Relaxed structures: Fm-3m Cu(100) on P212121 ZnO2H2(101)

8 cells of Cu(100) on 1 of ZnO2H2(101), with [011] along [010]; the film is strained by +0.2% and −4.0% in the plane and +2.4% along its normal. The learned potential PET-MAD placed the film on the substrate, for up to three pairs of terminations. DFT then relaxed up to 6 Å on each side of the interface, with the rest of the substrate held and the rest of the film rigid, and the same atoms of each slab alone.

The interface (Cu56H40O40Zn20), relaxed in r2SCAN+rVV10:
156
Lattice="5.0583 0 0 0 9.6927 0 0 0 48" pbc="T T F"
H 1.984 3.234 7.208
O 2.198 3.789 7.96
H 0.927 6.08 8.284
H 3.516 3.274 8.685
Zn 0.814 3.902 9.244
O 0.616 5.95 9.188
O 4.232 2.949 9.318
H 4.161 6.852 9.361
O 3.476 7.531 9.563
Zn 1.813 6.942 10.348
Zn 4.251 9.026 10.379
O 0.998 8.716 10.805
H 1.654 9.452 10.839
Zn 3.349 2.59 10.96
O 1.656 3.541 11.041
O 3.11 0.611 11.165
H 0.972 3.171 11.639
H 1.82 5.033 11.749
O 1.919 5.982 12.04
H 3.195 0.452 12.146
O 4.488 2.946 12.533
H 0.79 8.555 12.538
H 4.367 3.884 12.809
H 3.418 5.786 12.918
O 4.11 5.451 13.537
O 0.611 8.35 13.483
Zn 0.749 6.387 13.554
H 4.183 9.197 13.75
O 3.472 0.198 13.763
Zn 4.326 1.922 14.175
Zn 1.797 9.424 14.622
O 0.943 1.455 15.034
H 1.654 2.149 15.047
Zn 3.261 4.916 15.221
O 3.106 2.969 15.302
O 1.586 5.893 15.265
H 0.875 5.545 15.866
H 1.83 7.408 15.95
O 1.953 8.349 16.248
H 3.228 2.738 16.262
H 0.699 1.259 16.685
O 4.482 5.34 16.699
H 4.359 6.281 16.997
H 3.404 8.144 17.081
O 0.576 1.028 17.645
O 4.115 7.796 17.681
Zn 0.732 8.773 17.726
H 4.183 1.847 17.899
O 3.472 2.541 17.912
Zn 4.326 4.265 18.325
Zn 1.797 2.074 18.772
O 0.943 3.798 19.184
H 1.654 4.492 19.197
Zn 3.261 7.258 19.371
O 1.586 8.236 19.415
O 3.106 5.311 19.451
H 0.875 7.888 20.016
H 1.83 0.058 20.099
O 1.953 0.999 20.398
H 3.228 5.08 20.411
H 0.699 3.602 20.835
O 4.482 7.683 20.849
H 4.359 8.624 21.147
H 3.404 0.794 21.23
O 4.115 0.446 21.831
O 0.576 3.371 21.795
Zn 0.732 1.423 21.875
H 4.183 4.19 22.049
O 3.472 4.884 22.062
Zn 4.326 6.608 22.474
Zn 1.797 4.417 22.921
O 0.879 6.083 23.44
O 1.61 0.842 23.537
H 1.578 6.773 23.453
Zn 3.273 9.55 23.502
O 3.109 7.609 23.659
H 0.926 0.449 24.126
H 1.865 2.406 24.228
O 2.052 3.341 24.489
H 3.242 7.355 24.593
O 4.513 0.158 24.994
H 3.582 3.125 25.003
H 4.497 1.128 25.209
O 4.325 2.759 25.55
H 0.99 6.039 25.621
Zn 0.887 3.738 26.011
O 0.865 5.628 26.498
O 3.48 7.125 26.517
H 4.196 6.459 26.562
Zn 4.441 8.797 26.608
O 1.575 2.322 27.189
Zn 3.491 2.33 27.231
H 1.685 9.27 27.499
O 1.065 8.533 27.61
O 3.812 0.519 27.924
Zn 2.002 6.709 27.851
H 4.356 4.597 28.032
H 1.274 2.434 28.106
H 4.68 0.509 28.376
O 4.362 3.694 28.384
Cu 0.789 8.449 29.866
Cu 3.191 1.122 30.035
Cu 0.64 3.605 30
Cu 3.11 3.597 30.004
Cu 0.718 6.041 30.001
Cu 3.179 6.032 29.991
Cu 3.296 8.387 30.004
Cu 0.722 1.176 30.161
Cu 1.954 2.401 31.807
Cu 4.449 2.384 31.818
Cu 1.921 4.798 31.808
Cu 4.451 4.816 31.803
Cu 1.969 7.236 31.816
Cu 4.525 7.221 31.776
Cu 1.986 9.62 31.814
Cu 4.511 9.616 31.79
Cu 0.693 1.164 33.623
Cu 3.22 1.161 33.627
Cu 0.671 3.586 33.632
Cu 3.21 3.592 33.641
Cu 0.689 6.013 33.627
Cu 3.215 6.016 33.619
Cu 0.701 8.436 33.636
Cu 3.243 8.432 33.635
Cu 1.955 2.377 35.444
Cu 4.484 2.377 35.444
Cu 1.955 4.8 35.444
Cu 4.484 4.8 35.444
Cu 1.955 7.223 35.444
Cu 4.484 7.223 35.444
Cu 1.955 9.646 35.444
Cu 4.484 9.646 35.444
Cu 0.691 1.166 37.242
Cu 3.22 1.166 37.242
Cu 0.691 3.589 37.242
Cu 3.22 3.589 37.242
Cu 0.691 6.012 37.242
Cu 3.22 6.012 37.242
Cu 0.691 8.435 37.242
Cu 3.22 8.435 37.242
Cu 1.955 2.375 39.058
Cu 4.484 2.375 39.058
Cu 1.955 4.798 39.058
Cu 4.484 4.798 39.058
Cu 1.955 7.222 39.058
Cu 4.484 7.222 39.058
Cu 1.955 9.645 39.058
Cu 4.484 9.645 39.058
Cu 0.692 1.164 40.821
Cu 3.221 1.164 40.821
Cu 0.692 3.587 40.821
Cu 3.221 3.587 40.821
Cu 0.692 6.01 40.821
Cu 3.221 6.01 40.821
Cu 0.692 8.433 40.821
Cu 3.221 8.433 40.821

The strained slab of Fm-3m Cu(100) alone (Cu56), relaxed in r2SCAN+rVV10:
56
Lattice="5.0583 0 0 0 9.6927 0 0 0 24" pbc="T T F"
Cu 0.693 1.167 6.621
Cu 3.222 1.162 6.62
Cu 0.68 3.591 6.622
Cu 3.211 3.586 6.622
Cu 0.692 6.015 6.622
Cu 3.221 6.008 6.62
Cu 0.689 8.438 6.622
Cu 3.217 8.431 6.621
Cu 1.95 2.378 8.388
Cu 4.48 2.377 8.386
Cu 1.949 4.801 8.388
Cu 4.479 4.801 8.387
Cu 1.954 7.223 8.388
Cu 4.482 7.223 8.388
Cu 1.953 9.647 8.389
Cu 4.482 9.646 8.389
Cu 0.684 1.164 10.205
Cu 3.214 1.165 10.203
Cu 0.686 3.587 10.204
Cu 3.216 3.589 10.204
Cu 0.685 6.01 10.202
Cu 3.215 6.012 10.203
Cu 0.689 8.434 10.203
Cu 3.217 8.435 10.204
Cu 1.95 2.376 12.002
Cu 4.48 2.376 12.002
Cu 1.95 4.799 12.002
Cu 4.48 4.799 12.002
Cu 1.95 7.223 12.002
Cu 4.48 7.223 12.002
Cu 1.95 9.646 12.002
Cu 4.48 9.646 12.002
Cu 0.687 1.165 13.801
Cu 3.216 1.165 13.801
Cu 0.687 3.588 13.801
Cu 3.216 3.588 13.801
Cu 0.687 6.012 13.801
Cu 3.216 6.012 13.801
Cu 0.687 8.435 13.801
Cu 3.216 8.435 13.801
Cu 1.95 2.375 15.616
Cu 4.48 2.375 15.616
Cu 1.95 4.798 15.616
Cu 4.48 4.798 15.616
Cu 1.95 7.221 15.616
Cu 4.48 7.221 15.616
Cu 1.95 9.644 15.616
Cu 4.48 9.644 15.616
Cu 0.687 1.163 17.38
Cu 3.216 1.163 17.38
Cu 0.687 3.587 17.38
Cu 3.216 3.587 17.38
Cu 0.687 6.01 17.38
Cu 3.216 6.01 17.38
Cu 0.687 8.433 17.38
Cu 3.216 8.433 17.38
